Relaxed crystal structures

RbZn2(BO3)Br2 (R32), relaxed in HSE06:
{"group": "R32", "cell": {"a": 4.995, "c": 29.792}, "sites": [["Rb", "3a", 0, 0, 0], ["Zn", "6c", 0, 0, 0.1902], ["B", "3b", 0, 0, 0.5], ["O", "9e", 0.2749, 0, 0.5], ["Br", "6c", 0, 0, 0.2714]]}

CsZn2(BO3)F2 (R32), relaxed in HSE06:
{"group": "R32", "cell": {"a": 4.959, "c": 23.308}, "sites": [["Cs", "3a", 0, 0, 0], ["Zn", "6c", 0, 0, 0.1984], ["B", "3b", 0, 0, 0.5], ["O", "9e", 0.2762, 0, 0.5], ["F", "6c", 0, 0, 0.2793]]}

BaZn(BO3)F (P-6), relaxed in HSE06:
{"group": "P-6", "cell": {"a": 5.072, "c": 4.305}, "sites": [["B", "1a", 0, 0, 0], ["Zn", "1e", "2/3", "1/3", 0], ["F", "1f", "2/3", "1/3", 0.5], ["Ba", "1d", "1/3", "2/3", 0.5], ["O", "3j", 0.2584, 0.9767, 0]]}

LiZnBO3 (P1), relaxed in HSE06:
{"group": "P1", "cell": {"a": 5.087, "b": 4.966, "c": 3.166, "alpha": 76.11, "beta": 120.5, "gamma": 120.39}, "sites": [["B", "1a", 0, 0, 0], ["O", "1a", 0.2816, -0.0017, 0.0628], ["O", "1a", -0.0161, 0.2838, -0.0703], ["O", "1a", 0.7094, 0.728, -0.0384], ["Zn", "1a", 0.7287, 0.3379, 0.1872], ["Li", "1a", 0.4002, 0.6743, 0.1995]]}

Li2ZnB2O5 (P1), relaxed in HSE06:
{"group": "P1", "cell": {"a": 7.245, "b": 4.905, "c": 3.256, "alpha": 74.17, "beta": 113.53, "gamma": 110.2}, "sites": [["O", "1a", 0, 0, 0], ["B", "1a", 0.8101, 0.0328, -0.0339], ["B", "1a", 0.1823, 0.2208, -0.058], ["O", "1a", 0.7821, 0.3125, -0.1351], ["O", "1a", 0.1777, 0.496, -0.2566], ["O", "1a", 0.6539, 0.8015, 0.0281], ["O", "1a", 0.3537, 0.1108, 0.1124], ["Zn", "1a", 0.627, 0.3927, 0.1899], ["Li", "1a", 0.3828, 0.8638, 0.7481], ["Li", "1a", 0.0498, 0.6064, 0.084]]}

LiZnBO3 (Cm), relaxed in HSE06:
{"group": "Cm", "cell": {"a": 9.136, "b": 3.231, "c": 4.995, "beta": 122.09}, "sites": [["Li", "2a", 0, 0, 0], ["Zn", "2a", 0.4035, 0, 0.4057], ["B", "2a", 0.2062, 0, 0.7277], ["O", "2a", 0.0477, 0, 0.4365], ["O", "2a", 0.2014, 0, 0.9933], ["O", "2a", 0.3617, 0, 0.7473]]}

LiZnHB2O5 (P1), relaxed in HSE06:
{"group": "P1", "cell": {"a": 7.059, "b": 5.031, "c": 3.285, "alpha": 73.3, "beta": 108.2, "gamma": 110.02}, "sites": [["O", "1a", 0, 0, 0], ["B", "1a", 0.8019, 0.034, 0.898], ["B", "1a", 0.1844, 0.2116, 0.9632], ["O", "1a", 0.7767, 0.3113, 0.7519], ["O", "1a", 0.1816, 0.4967, 0.8134], ["O", "1a", 0.6385, 0.8053, -0.0565], ["O", "1a", 0.3609, 0.1331, 0.0776], ["Zn", "1a", 0.6381, 0.412, 0.1135], ["Li", "1a", 0.3744, 0.8762, 0.712], ["H", "1a", 0.0394, 0.5038, 0.7679]]}

ZnB2O4 (C2), relaxed in HSE06:
{"group": "C2", "cell": {"a": 5.452, "b": 4.317, "c": 5.873, "beta": 93.81}, "sites": [["Zn", "2a", 0, 0.213, 0], ["B", "4c", 0.2536, 0.3463, 0.6141], ["O", "4c", 0.2475, 0.4457, 0.8306], ["O", "4c", 0.2454, 0.029, 0.578]]}

Li2ZnB2O5 (P1), relaxed in HSE06:
{"group": "P1", "cell": {"a": 7.396, "b": 4.999, "c": 4.365, "alpha": 110.08, "beta": 43.24, "gamma": 111.9}, "sites": [["O", "1a", 0, 0, 0], ["B", "1a", 0.8283, 0.0371, -0.0216], ["B", "1a", 0.1964, 0.218, -0.0207], ["O", "1a", 0.7914, 0.3021, 0.0484], ["O", "1a", 0.2655, 0.4833, -0.1374], ["O", "1a", 0.6977, 0.7875, -0.0991], ["O", "1a", 0.3138, 0.1391, 0.0599], ["Zn", "1a", 0.5246, 0.4311, 0.1767], ["Li", "1a", 0.4265, 0.8279, -0.027], ["Li", "1a", 0.9579, 0.6467, 0.1813]]}

Li2ZnB2O5 (P1), relaxed in HSE06:
{"group": "P1", "cell": {"a": 7.368, "b": 5.058, "c": 3.155, "alpha": 71.08, "beta": 118.26, "gamma": 111.75}, "sites": [["O", "1a", 0, 0, 0], ["B", "1a", 0.8082, 0.0395, 0.935], ["B", "1a", 0.1871, 0.2211, -0.0054], ["O", "1a", 0.7835, 0.2888, 0.9285], ["O", "1a", 0.1857, 0.5041, 0.9005], ["O", "1a", 0.636, 0.7926, 0.8644], ["O", "1a", 0.356, 0.1447, 0.0597], ["Li", "1a", 0.6373, 0.397, 0.1825], ["Zn", "1a", 0.4399, 0.8143, 0.1135], ["Li", "1a", 0.0267, 0.595, 0.1534]]}

LiZnHB2O5 (P1), relaxed in HSE06:
{"group": "P1", "cell": {"a": 6.802, "b": 5.029, "c": 3.29, "alpha": 78.4, "beta": 118.33, "gamma": 104.44}, "sites": [["O", "1a", 0, 0, 0], ["B", "1a", 0.7909, 0.0212, 0.9503], ["B", "1a", 0.183, 0.2122, 0.994], ["O", "1a", 0.7579, 0.2615, 1.0209], ["O", "1a", 0.1611, 0.482, 0.9428], ["O", "1a", 0.627, 0.7904, 0.8537], ["O", "1a", 0.3598, 0.1327, 0.0097], ["H", "1a", 0.6029, 0.2519, 0.9857], ["Zn", "1a", 0.4282, 0.762, 0.1591], ["Li", "1a", 0.9841, 0.5818, 0.197]]}

Zn2B2O5 (C2), relaxed in HSE06:
{"group": "C2", "cell": {"a": 13.423, "b": 4.813, "c": 3.233, "beta": 112.9}, "sites": [["Zn", "4c", 0.3308, 0.062, 0.2333], ["B", "4c", 0.0981, 0.0967, 0.0658], ["O", "2a", 0, -0.025, 0], ["O", "4c", 0.1201, 0.3684, 0.1922], ["O", "4c", 0.1737, 0.9412, 0.983]]}

LiZnHB2O5 (P1), relaxed in r2SCAN:
{"group": "P1", "cell": {"a": 7.143, "b": 4.957, "c": 3.212, "alpha": 75.84, "beta": 111.86, "gamma": 110.57}, "sites": [["O", "1a", 0, 0, 0], ["B", "1a", 0.803, 0.0367, 0.9111], ["B", "1a", 0.1815, 0.2117, 0.9478], ["O", "1a", 0.7805, 0.3161, 0.7747], ["O", "1a", 0.1786, 0.4974, 0.8018], ["O", "1a", 0.6393, 0.8103, 0.9648], ["O", "1a", 0.3575, 0.133, 0.0488], ["Zn", "1a", 0.6367, 0.4161, 0.1161], ["Li", "1a", 0.3684, 0.8727, 0.672], ["H", "1a", 0.0405, 0.5091, 0.7795]]}

Li2ZnB2O5 (P1), relaxed in r2SCAN:
{"group": "P1", "cell": {"a": 7.246, "b": 4.896, "c": 3.213, "alpha": 74.52, "beta": 113.54, "gamma": 110.2}, "sites": [["O", "1a", 0, 0, 0], ["B", "1a", 0.8104, 0.0339, 0.9677], ["B", "1a", 0.1828, 0.2212, 0.9401], ["O", "1a", 0.7832, 0.315, 0.864], ["O", "1a", 0.1787, 0.4966, 0.7387], ["O", "1a", 0.6543, 0.8029, 0.036], ["O", "1a", 0.3541, 0.11, 0.1124], ["Zn", "1a", 0.6256, 0.3943, 0.1853], ["Li", "1a", 0.3837, 0.8645, 0.7468], ["Li", "1a", 0.0499, 0.6092, 0.0786]]}

LiZnHB2O5 (P1), relaxed in HSE06:
{"group": "P1", "cell": {"a": 7.502, "b": 4.995, "c": 3.277, "alpha": 74.69, "beta": 115.88, "gamma": 119.1}, "sites": [["O", "1a", 0, 0, 0], ["B", "1a", 0.8143, 0.0193, 0.9682], ["B", "1a", 0.2017, 0.2114, 0.9712], ["O", "1a", 0.8097, 0.3038, 0.8741], ["O", "1a", 0.2335, 0.513, 0.8152], ["O", "1a", 0.6513, 0.7615, 0.0418], ["O", "1a", 0.3488, 0.1027, 0.0918], ["Zn", "1a", 0.6527, 0.3612, 0.1792], ["Li", "1a", 0.1258, 0.671, 0.1206], ["H", "1a", 0.3948, 0.6447, 0.8834]]}

LiZnHB2O5 (P1), relaxed in HSE06:
{"group": "P1", "cell": {"a": 7.075, "b": 4.862, "c": 3.273, "alpha": 75.94, "beta": 106.32, "gamma": 109.64}, "sites": [["O", "1a", 0, 0, 0], ["B", "1a", 0.8064, 0.0389, 0.8619], ["B", "1a", 0.1807, 0.2166, 0.9217], ["O", "1a", 0.7895, 0.3256, 0.6857], ["O", "1a", 0.1736, 0.4876, 0.7192], ["O", "1a", 0.6382, 0.8153, 0.8998], ["O", "1a", 0.3567, 0.1219, 0.0608], ["Li", "1a", 0.6366, 0.421, 0.0751], ["Zn", "1a", 0.3676, 0.865, 0.6455], ["H", "1a", 0.934, 0.4533, 0.6821]]}
